Relaxed surfaces of PdAg6 (R-3m)

Miller indices refer to the conventional cell with roughly a = 4.6 Å, c = 19.8 Å. A slab's termination, or an adsorbate's site, needn't be the most stable one. Unless it was free, the lattice is the bulk crystal's, which may come from another functional.

A (11-20) slab with O added as an adsorbate (24 Ag, 1 O and 4 Pd atoms), relaxed in r2SCAN with the first 14 atoms held:
29
Lattice="7.0649 0 0 -2.9699 7.357 0 0 0 21.2709" pbc="T T F"
Ag 2.558 1.019 5.879
Ag 5.176 2.033 5.94
Ag -1.081 5.324 5.94
Ag 1.537 6.338 5.879
Ag 0.708 3.11 6.005
Ag 3.387 4.247 6.005
Pd 0 0 6.149
Pd -1.485 3.679 8.131
Ag 4.862 0.464 8.223
Ag 2.993 2.597 8.213
Ag 1.103 4.76 8.213
Ag -0.767 6.893 8.223
Ag 0.35 1.598 8.344
Ag 3.745 5.759 8.344
Ag 4.992 2.15 10.427
Ag 2.349 1.133 10.53
Ag 0.488 3.286 10.53
Ag -1.359 5.324 10.478
Ag 1.266 6.357 10.539
Pd 6.829 0.028 10.613
Ag 3.114 4.246 10.596
Pd -1.416 3.544 12.693
Ag 5.033 0.542 12.756
Ag 0.503 1.626 12.78
Ag 3.111 2.558 12.831
Ag -0.604 6.982 12.832
Ag 1.251 4.711 12.901
Ag 3.888 5.708 12.875
O -0.747 5.061 13.809

A (11-20) slab with O added as an adsorbate (24 Ag, 1 O and 4 Pd atoms), relaxed in r2SCAN with the first 14 atoms held:
29
Lattice="7.0649 0 0 -2.9699 7.357 0 0 0 21.2709" pbc="T T F"
Ag 2.558 1.019 5.879
Ag 5.176 2.033 5.94
Ag -1.081 5.324 5.94
Ag 1.537 6.338 5.879
Ag 0.708 3.11 6.005
Ag 3.387 4.247 6.005
Pd 0 0 6.149
Pd -1.485 3.679 8.131
Ag 4.862 0.464 8.223
Ag 2.993 2.597 8.213
Ag 1.103 4.76 8.213
Ag -0.767 6.893 8.223
Ag 0.35 1.598 8.344
Ag 3.745 5.759 8.344
Ag 4.927 2.162 10.401
Ag 2.268 1.152 10.53
Ag 0.409 3.318 10.547
Ag 3.045 4.242 10.539
Ag -1.453 5.354 10.498
Pd 6.717 0.055 10.609
Ag 1.179 6.338 10.574
Ag 4.243 0.743 12.727
Pd 4.861 3.659 12.684
Ag -0.285 1.788 12.767
Ag 2.27 2.795 12.828
Ag -1.37 7.183 12.823
Ag 0.329 4.913 12.933
Ag 3.031 5.833 12.887
O -1.928 5.315 13.771

A (11-20) slab with O added as an adsorbate (24 Ag, 1 O and 4 Pd atoms), relaxed in r2SCAN with the first 14 atoms held:
29
Lattice="7.0649 0 0 -2.9699 7.357 0 0 0 21.2709" pbc="T T F"
Ag 2.558 1.019 5.879
Ag 5.176 2.033 5.94
Ag -1.081 5.324 5.94
Ag 1.537 6.338 5.879
Ag 0.708 3.11 6.005
Ag 3.387 4.247 6.005
Pd 0 0 6.149
Pd -1.485 3.679 8.131
Ag 4.862 0.464 8.223
Ag 2.993 2.597 8.213
Ag 1.103 4.76 8.213
Ag -0.767 6.893 8.223
Ag 0.35 1.598 8.344
Ag 3.745 5.759 8.344
Ag 4.979 2.13 10.444
Ag -1.364 5.327 10.445
Ag 0.464 3.231 10.524
Ag 3.099 4.187 10.538
Pd 6.839 0.086 10.642
Ag 2.358 1.12 10.575
Ag 1.285 6.381 10.557
Pd -1.359 3.687 12.617
Ag 5.013 0.588 12.83
Ag 1.17 4.661 12.813
Ag 3.742 5.669 12.769
Ag -0.752 6.601 12.825
Ag 0.557 1.623 12.857
Ag 3.145 2.813 12.962
O 3.101 0.88 13.825

A (11-20) slab (24 Ag and 4 Pd atoms), relaxed in r2SCAN with the first 14 atoms held:
28
Lattice="7.0649 0 0 -2.9699 7.357 0 0 0 21.2709" pbc="T T F"
Ag 2.558 1.019 5.879
Ag 5.176 2.033 5.94
Ag -1.081 5.324 5.94
Ag 1.537 6.338 5.879
Ag 0.708 3.11 6.005
Ag 3.387 4.247 6.005
Pd 0 0 6.149
Pd -1.485 3.679 8.131
Ag 4.862 0.464 8.223
Ag 2.993 2.597 8.213
Ag 1.103 4.76 8.213
Ag -0.767 6.893 8.223
Ag 0.35 1.598 8.344
Ag 3.745 5.759 8.344
Ag 5.068 2.122 10.435
Ag -1.289 5.307 10.444
Ag 0.557 3.246 10.532
Pd 6.915 0.034 10.63
Ag 2.431 1.119 10.561
Ag 3.2 4.188 10.56
Ag 1.347 6.329 10.55
Pd -1.428 3.669 12.634
Ag 4.935 0.548 12.772
Ag 0.467 1.631 12.82
Ag 3.766 5.71 12.828
Ag -0.7 6.778 12.776
Ag 3.092 2.632 12.885
Ag 1.15 4.675 12.866

A (11-20) slab with OH added as an adsorbate (24 Ag, 1 H, 1 O and 4 Pd atoms), relaxed in r2SCAN with the first 14 atoms held:
30
Lattice="7.0649 0 0 -2.9699 7.357 0 0 0 21.2709" pbc="T T F"
Ag 2.558 1.019 5.879
Ag 5.176 2.033 5.94
Ag -1.081 5.324 5.94
Ag 1.537 6.338 5.879
Ag 0.708 3.11 6.005
Ag 3.387 4.247 6.005
Pd 0 0 6.149
Pd -1.485 3.679 8.131
Ag 4.862 0.464 8.223
Ag 2.993 2.597 8.213
Ag 1.103 4.76 8.213
Ag -0.767 6.893 8.223
Ag 0.35 1.598 8.344
Ag 3.745 5.759 8.344
Ag 5.373 2.036 10.434
Ag 0.896 3.2 10.543
Ag 3.542 4.117 10.505
Ag -0.968 5.255 10.454
Ag 2.73 1.004 10.565
Ag 1.654 6.251 10.587
Pd -2.828 7.307 10.652
Pd 5.415 3.671 12.62
Ag 4.811 0.73 12.809
Ag 0.302 1.715 12.793
Ag 2.879 2.717 12.835
Ag 3.523 5.699 12.797
Ag -0.998 6.819 12.817
Ag 0.896 4.611 12.935
O 0.855 6.538 14.161
H 0.776 6.592 15.118

A (11-20) slab with OH added as an adsorbate (24 Ag, 1 H, 1 O and 4 Pd atoms), relaxed in r2SCAN with the first 14 atoms held:
30
Lattice="7.0649 0 0 -2.9699 7.357 0 0 0 21.2709" pbc="T T F"
Ag 2.558 1.019 5.879
Ag 5.176 2.033 5.94
Ag -1.081 5.324 5.94
Ag 1.537 6.338 5.879
Ag 0.708 3.11 6.005
Ag 3.387 4.247 6.005
Pd 0 0 6.149
Pd -1.485 3.679 8.131
Ag 4.862 0.464 8.223
Ag 2.993 2.597 8.213
Ag 1.103 4.76 8.213
Ag -0.767 6.893 8.223
Ag 0.35 1.598 8.344
Ag 3.745 5.759 8.344
Ag -0.881 5.196 10.433
Ag 5.468 2.018 10.503
Ag 3.636 4.075 10.519
Ag 1.761 6.237 10.536
Ag 2.845 1.006 10.555
Ag 1.001 3.134 10.583
Pd -2.718 7.307 10.601
Pd -1.479 3.807 12.683
Ag 4.729 0.382 12.845
Ag 0.276 1.612 12.808
Ag 3.639 5.729 12.792
Ag -0.891 6.793 12.765
Ag 2.87 2.7 12.857
Ag 1.034 4.807 12.855
O 4.79 2.297 14.106
H 4.799 2.45 15.056
